Relaxed structures from a DFT study of one Bi atom on free-standing pristine monolayer 1T-HfSe2

They can include metastable forms and reference structures, such as a clean host or a free molecule. Learned potentials proposed many of the starting structures, and made any amorphous part.

A slab (BiHf16Se32, net moment 1 μB), relaxed in r2SCAN+rVV10:
49
Lattice="15.019 0 0 -7.5095 13.0068 0 0 0 17" pbc="T T F"
Se 4.725 2.698 6.234
Se 12.167 2.699 6.235
Se 6.595 5.94 6.229
Se 10.303 5.94 6.219
Se -0.947 5.956 6.194
Se 2.825 5.955 6.191
Se 0.939 9.22 6.196
Se -0.932 12.495 6.218
Se 2.808 12.499 6.229
Se 0.939 2.661 6.252
Se 8.447 2.71 6.272
Se -2.856 9.233 6.25
Se 4.734 9.233 6.253
Se 8.447 9.269 6.313
Se -4.747 12.433 6.303
Se 6.627 12.43 6.293
Hf -0.947 8.135 7.747
Hf 6.591 1.639 7.846
Hf 10.303 1.638 7.845
Hf 2.888 1.658 7.761
Hf 14.008 1.657 7.755
Hf -2.808 4.891 7.782
Hf 0.934 4.888 7.755
Hf 4.68 4.886 7.785
Hf 8.446 4.854 7.848
Hf 6.58 8.048 7.768
Hf 10.31 8.048 7.767
Hf 2.812 8.133 7.753
Hf -2.755 11.434 7.761
Hf 0.933 11.362 7.779
Hf 4.631 11.431 7.756
Hf 8.444 11.384 7.909
Se -0.94 3.818 9.336
Se 2.811 3.82 9.331
Se -2.793 7.036 9.332
Se 4.665 7.036 9.331
Se 0.933 7.05 9.303
Se -0.919 10.284 9.334
Se 2.792 10.286 9.338
Se 4.681 0.544 9.381
Se 8.445 0.525 9.372
Se 12.205 0.543 9.379
Se 6.552 3.804 9.39
Se 10.339 3.805 9.38
Se 8.442 7.057 9.385
Se 0.934 0.802 9.46
Se -4.466 10.168 9.467
Se 6.34 10.172 9.464
Bi -6.57 11.378 10.809

A slab (BiHf16Se32, net moment 1 μB), relaxed in r2SCAN+rVV10:
49
Lattice="15.019 0 0 -7.5095 13.0068 0 0 0 17" pbc="T T F"
Se -0.944 5.964 6.045
Se 4.71 9.156 6.044
Se 8.426 9.156 6.048
Se 4.699 2.718 6.112
Se 8.439 2.717 6.116
Se 2.832 5.942 6.099
Se 6.57 5.914 6.127
Se 10.306 5.943 6.103
Se -2.828 9.236 6.06
Se 0.943 9.235 6.055
Se -0.942 12.488 6.119
Se 0.864 2.656 6.218
Se 12.271 2.658 6.218
Se -4.747 12.503 6.183
Se 2.86 12.503 6.175
Se 6.569 12.561 6.241
Hf -2.816 4.905 7.631
Hf 0.934 4.904 7.624
Hf -4.666 8.111 7.63
Hf -0.938 8.137 7.608
Hf 2.784 8.112 7.624
Hf 4.726 11.235 7.582
Hf 8.41 11.233 7.587
Hf 6.573 1.601 7.727
Hf 2.886 1.717 7.654
Hf 10.256 1.715 7.66
Hf 4.692 4.891 7.713
Hf 8.448 4.889 7.717
Hf 6.568 8.057 7.676
Hf -2.825 11.373 7.655
Hf 0.948 11.376 7.651
Hf -0.944 1.709 7.952
Se 4.681 0.541 9.247
Se 6.569 3.8 9.25
Se -2.804 7.083 9.199
Se 0.925 7.083 9.196
Se 4.671 7.056 9.237
Se 8.465 7.056 9.238
Se 6.567 10.248 9.222
Se -4.696 10.266 9.191
Se -0.94 10.298 9.19
Se 2.815 10.265 9.187
Se 12.072 0.349 9.327
Se 1.064 0.355 9.334
Se 8.456 0.538 9.252
Se 2.795 3.816 9.254
Se 10.344 3.815 9.26
Se -0.937 4.04 9.281
Bi 14.076 1.051 10.956

A slab (BiHf16Se32, net moment 1 μB), relaxed in r2SCAN+rVV10:
49
Lattice="15.019 0 0 -7.5095 13.0068 0 0 0 17" pbc="T T F"
Se 0.921 2.712 5.717
Se 8.429 2.732 5.745
Se 4.737 2.755 5.663
Se 12.122 2.755 5.662
Se -0.969 5.97 5.724
Se 2.811 5.971 5.725
Se 6.564 5.964 5.745
Se 10.296 5.964 5.745
Se 8.429 9.15 5.664
Se -2.841 9.212 5.726
Se 0.92 9.222 5.708
Se 4.681 9.21 5.725
Se -4.717 12.476 5.72
Se -0.952 12.484 5.726
Se 2.791 12.484 5.724
Se 6.559 12.476 5.717
Hf 2.917 1.705 7.172
Hf 13.946 1.701 7.17
Hf 8.428 11.251 7.173
Hf 6.582 1.631 7.301
Hf 10.281 1.633 7.3
Hf 0.918 4.892 7.253
Hf 4.686 4.91 7.301
Hf 8.429 4.887 7.325
Hf 12.173 4.91 7.3
Hf -0.951 8.144 7.275
Hf 2.792 8.141 7.275
Hf 6.537 8.116 7.301
Hf 10.325 8.115 7.302
Hf -2.835 11.39 7.256
Hf 0.918 11.382 7.275
Hf 4.67 11.389 7.253
Se 0.919 0.551 8.686
Se 4.653 0.558 8.818
Se 12.206 0.557 8.816
Se -0.952 3.78 8.816
Se 2.793 3.781 8.817
Se 0.92 7.043 8.829
Se -4.729 10.321 8.818
Se -0.966 10.311 8.831
Se 2.807 10.311 8.829
Se 6.568 10.32 8.817
Se 8.43 0.542 8.87
Se 6.545 3.799 8.86
Se 10.315 3.798 8.859
Se -2.827 7.059 8.87
Se 4.666 7.059 8.871
Se 8.429 7.062 8.86
Bi 0.885 0.58 11.338

A slab (BiHf16Se32, net moment 1 μB), relaxed in r2SCAN+rVV10:
49
Lattice="15.019 0 0 -7.5095 13.0068 0 0 0 17" pbc="T T F"
Se 8.437 2.748 5.75
Se 0.954 2.755 5.73
Se 12.192 2.755 5.728
Se 6.571 5.933 5.669
Se -0.938 6.006 5.714
Se 2.823 5.993 5.729
Se 10.32 5.996 5.73
Se -2.81 9.269 5.731
Se 0.932 9.268 5.728
Se 4.7 9.256 5.716
Se 8.442 9.263 5.728
Se -4.631 12.546 5.67
Se -0.939 12.523 5.75
Se 2.754 12.546 5.663
Se 6.577 12.504 5.719
Se 4.706 2.747 5.752
Hf 6.569 8.035 7.178
Hf -6.45 11.497 7.181
Hf 4.581 11.491 7.165
Hf -0.938 1.674 7.257
Hf 2.828 1.696 7.308
Hf 6.572 1.67 7.331
Hf 10.316 1.694 7.303
Hf -2.809 4.926 7.28
Hf 0.933 4.926 7.281
Hf 4.678 4.9 7.307
Hf 8.466 4.9 7.307
Hf -4.691 8.173 7.261
Hf -0.939 8.166 7.28
Hf 2.813 8.172 7.255
Hf -2.787 11.422 7.308
Hf 0.914 11.422 7.303
Se 6.569 10.342 8.689
Se 0.933 0.566 8.824
Se 12.209 0.56 8.817
Se -0.939 3.827 8.834
Se -2.824 7.095 8.835
Se 0.949 7.096 8.833
Se 4.709 7.106 8.822
Se 8.431 7.104 8.823
Se -4.713 10.349 8.824
Se 2.842 10.349 8.817
Se 4.688 0.583 8.866
Se 8.459 0.581 8.863
Se 2.808 3.843 8.877
Se 6.572 3.846 8.866
Se 10.335 3.841 8.874
Se -0.936 10.333 8.874
Bi 6.424 10.392 11.337

A slab (BiHf16Se32, net moment 1 μB), relaxed in r2SCAN+rVV10:
49
Lattice="15.019 0 0 -7.5095 13.0068 0 0 0 17" pbc="T T F"
Bi 1.182 0.389 6.221
Se 0.732 2.992 7.349
Se -4.193 12.182 7.314
Se 6.218 12.504 7.35
Se 4.741 2.714 7.353
Se 6.571 5.962 7.439
Se 8.469 9.171 7.352
Se 8.449 2.708 7.499
Se 12.129 2.753 7.506
Se 2.77 5.99 7.516
Se 10.327 5.962 7.499
Se 4.645 9.24 7.516
Se -0.96 6.004 7.587
Se -2.73 9.179 7.582
Se 0.932 9.217 7.609
Se -0.864 12.408 7.583
Se 2.768 12.462 7.588
Hf 2.739 1.567 8.683
Hf -6.559 11.475 8.684
Hf 6.53 1.594 9.033
Hf 13.963 1.693 9.045
Hf 4.688 4.864 8.984
Hf 8.432 4.887 9.043
Hf 6.578 8.139 8.984
Hf -4.687 8.18 9.032
Hf 10.256 1.631 9.092
Hf 12.163 4.935 9.091
Hf 2.827 8.122 9.092
Hf 0.963 4.917 9.17
Hf -0.931 8.105 9.166
Hf 4.67 11.34 9.171
Hf 0.963 11.387 9.168
Hf -2.716 11.323 9.272
Se 0.976 0.52 10.327
Se 4.588 0.619 10.522
Se 2.84 3.654 10.462
Se -4.813 10.35 10.521
Se 6.704 10.346 10.462
Se 12.218 0.576 10.635
Se -0.96 3.764 10.635
Se 6.536 3.795 10.564
Se 10.279 3.821 10.633
Se 4.745 7.016 10.574
Se 8.43 7.075 10.564
Se 8.413 0.587 10.68
Se 0.974 7.03 10.712
Se -2.872 7.054 10.678
Se 2.847 10.273 10.713
Se -0.893 10.27 10.779
